Relaxed structures: R-3m RbLaS2(10-14) on F-43m TiCoSb(110)

2 cells of RbLaS2(10-14) on 3 of TiCoSb(110), with [1-210] along [1-10]; the film is strained by −3.5% and −3.9% in the plane and +1.9% along its normal. The learned potential PET-MAD placed the film on the substrate, for up to three pairs of terminations. DFT then relaxed up to 6 Å on each side of the interface, with the rest of the substrate held and the rest of the film rigid, and the same atoms of each slab alone.

The interface (33 Co, 12 La, 12 Rb, 24 S, 33 Sb and 33 Ti atoms), relaxed in r2SCAN+rVV10:
147
Lattice="4.1292 0 0 0 17.5186 0 0 0 53.76" pbc="T T F"
Sb 4.126 2.806 6.975
Sb 4.126 8.646 6.975
Sb 4.126 14.485 6.975
Co 2.061 4.296 7.322
Ti 4.128 5.751 7.288
Co 2.061 10.136 7.322
Ti 4.128 11.59 7.288
Co 2.061 15.975 7.322
Ti 4.128 17.43 7.288
Ti 2.066 2.92 9.133
Ti 2.066 8.759 9.133
Ti 2.066 14.599 9.133
Co 4.126 1.406 9.203
Sb 2.063 5.836 9.249
Co 4.126 7.245 9.203
Sb 2.063 11.675 9.249
Co 4.126 13.085 9.203
Sb 2.063 17.515 9.249
Sb 4.128 2.91 11.24
Sb 4.128 8.75 11.24
Sb 4.128 14.589 11.24
Co 2.063 4.369 11.292
Ti 0.001 5.83 11.28
Co 2.063 10.209 11.292
Ti 0.001 11.67 11.28
Co 2.063 16.048 11.292
Ti 0.001 17.509 11.28
Sb 2.065 0 13.316
Co 0 1.46 13.316
Ti 2.065 2.92 13.316
Sb 2.065 5.84 13.316
Co 0 7.299 13.316
Ti 2.065 8.759 13.316
Sb 2.065 11.679 13.316
Co 0 13.139 13.316
Ti 2.065 14.599 13.316
Ti 0 0 15.381
Sb 0 2.92 15.381
Co 2.065 4.38 15.381
Ti 0 5.84 15.381
Sb 0 8.759 15.381
Co 2.065 10.219 15.381
Ti 0 11.679 15.381
Sb 0 14.599 15.381
Co 2.065 16.059 15.381
Sb 2.065 0 17.445
Co 0 1.46 17.445
Ti 2.065 2.92 17.445
Sb 2.065 5.84 17.445
Co 0 7.299 17.445
Ti 2.065 8.759 17.445
Sb 2.065 11.679 17.445
Co 0 13.139 17.445
Ti 2.065 14.599 17.445
Ti 0 0 19.51
Sb 0 2.92 19.51
Co 2.065 4.38 19.51
Ti 0 5.84 19.51
Sb 0 8.759 19.51
Co 2.065 10.219 19.51
Ti 0 11.679 19.51
Sb 0 14.599 19.51
Co 2.065 16.059 19.51
Sb 2.065 0 21.574
Co 0 1.46 21.574
Ti 2.065 2.92 21.574
Sb 2.065 5.84 21.574
Co 0 7.299 21.574
Ti 2.065 8.759 21.574
Sb 2.065 11.679 21.574
Co 0 13.139 21.574
Ti 2.065 14.599 21.574
Sb 0 2.92 23.613
Co 2.065 4.367 23.631
Ti 0 5.843 23.641
Sb 0 8.762 23.62
Co 2.065 10.229 23.617
Ti 0 11.671 23.631
Co 2.065 16.061 23.644
Ti 0 17.506 23.639
Sb 0 14.585 23.672
Ti 2.065 2.91 25.633
Sb 2.065 0.023 25.7
Co 0 1.469 25.719
Sb 2.065 5.87 25.702
Co 0 7.288 25.658
Ti 2.065 8.737 25.66
Sb 2.065 11.675 25.671
Co 0 13.107 25.765
Ti 2.065 14.602 25.783
Sb 0 3.11 27.556
Co 2.065 10.151 27.622
Co 2.065 4.447 27.692
Sb 0 8.728 27.705
Co 2.065 16.076 27.659
Ti 0 11.664 27.827
Ti 0 17.46 27.804
Ti 0.001 5.865 27.93
Sb 0 14.574 27.872
S 2.064 11.439 29.34
S 0.001 1.593 29.724
La 2.066 3.833 30.272
La 2.065 13.921 30.382
S 0.001 5.795 30.703
Rb 2.066 8.325 30.677
S 0.001 15.438 31.444
Rb 2.065 0.194 31.53
S 2.066 12.653 33.267
S 2.066 3.722 33.379
La 0.002 5.685 33.726
Rb 0.002 10.194 33.929
La 0.001 14.468 34.036
S 2.066 7.652 34.127
Rb 0.002 1.394 34.246
S 2.066 16.462 34.403
S 0.003 5.657 36.924
S 0.003 14.417 36.924
Rb 2.066 3.22 37.166
La 2.065 7.598 37.165
Rb 2.066 11.979 37.166
La 2.065 16.357 37.165
S 4.129 0.783 37.408
S 4.129 9.542 37.408
S 2.068 7.617 40.101
S 2.068 16.377 40.101
La 0.001 0.798 40.341
Rb 0.002 5.18 40.342
La 0.001 9.557 40.341
Rb 0.002 13.939 40.342
S 2.064 2.742 40.585
S 2.064 11.502 40.585
S 0.003 0.819 43.277
S 0.003 9.578 43.277
La 2.065 2.738 43.518
Rb 2.068 7.165 43.504
La 2.065 11.498 43.518
Rb 2.068 15.924 43.504
S 4.127 4.721 43.68
S 4.127 13.48 43.68
S 2.067 2.872 46.415
S 2.067 11.631 46.415
La 4.128 4.863 46.491
La 4.128 13.623 46.491
S 2.065 6.679 46.829
S 2.065 15.439 46.829
Rb 0.004 0.408 46.856
Rb 0.004 9.167 46.856

The strained slab of R-3m RbLaS2(10-14) alone (12 La, 12 Rb and 24 S atoms), relaxed in r2SCAN+rVV10:
48
Lattice="4.1292 0 0 0 17.5186 0 0 0 30.24" pbc="T T F"
S 0.004 1.707 7.018
Rb 2.069 7.984 6.997
S 0.003 10.466 7.02
Rb 2.07 16.743 6.995
La 2.069 3.539 7.373
S 0.004 5.527 7.45
La 2.067 12.298 7.374
S 0.003 14.286 7.449
S 2.068 3.666 10.184
S 2.068 12.426 10.184
Rb 0.003 1.221 10.377
La 0.004 5.65 10.357
Rb 0.004 9.981 10.381
La 0.003 14.409 10.357
S 2.068 7.572 10.602
S 2.068 16.331 10.602
S 0.005 5.633 13.296
S 0.005 14.392 13.296
Rb 2.068 3.195 13.537
La 2.067 7.573 13.536
Rb 2.068 11.954 13.537
La 2.067 16.332 13.536
S 0.001 0.758 13.779
S 0.001 9.517 13.779
S 2.069 7.593 16.472
S 2.069 16.352 16.472
La 0.002 0.773 16.712
Rb 0.003 5.155 16.713
La 0.002 9.533 16.712
Rb 0.003 13.914 16.713
S 2.065 2.718 16.956
S 2.065 11.477 16.956
S 0.004 0.794 19.648
S 0.004 9.553 19.648
La 2.066 2.713 19.889
Rb 2.069 7.14 19.875
La 2.066 11.473 19.889
Rb 2.069 15.899 19.875
S 0 4.696 20.051
S 0 13.455 20.051
S 2.068 2.847 22.787
S 2.068 11.607 22.787
La 0.001 4.838 22.862
La 0.001 13.598 22.862
Rb 0.006 0.383 23.227
S 2.066 6.655 23.2
Rb 0.006 9.143 23.227
S 2.066 15.414 23.2
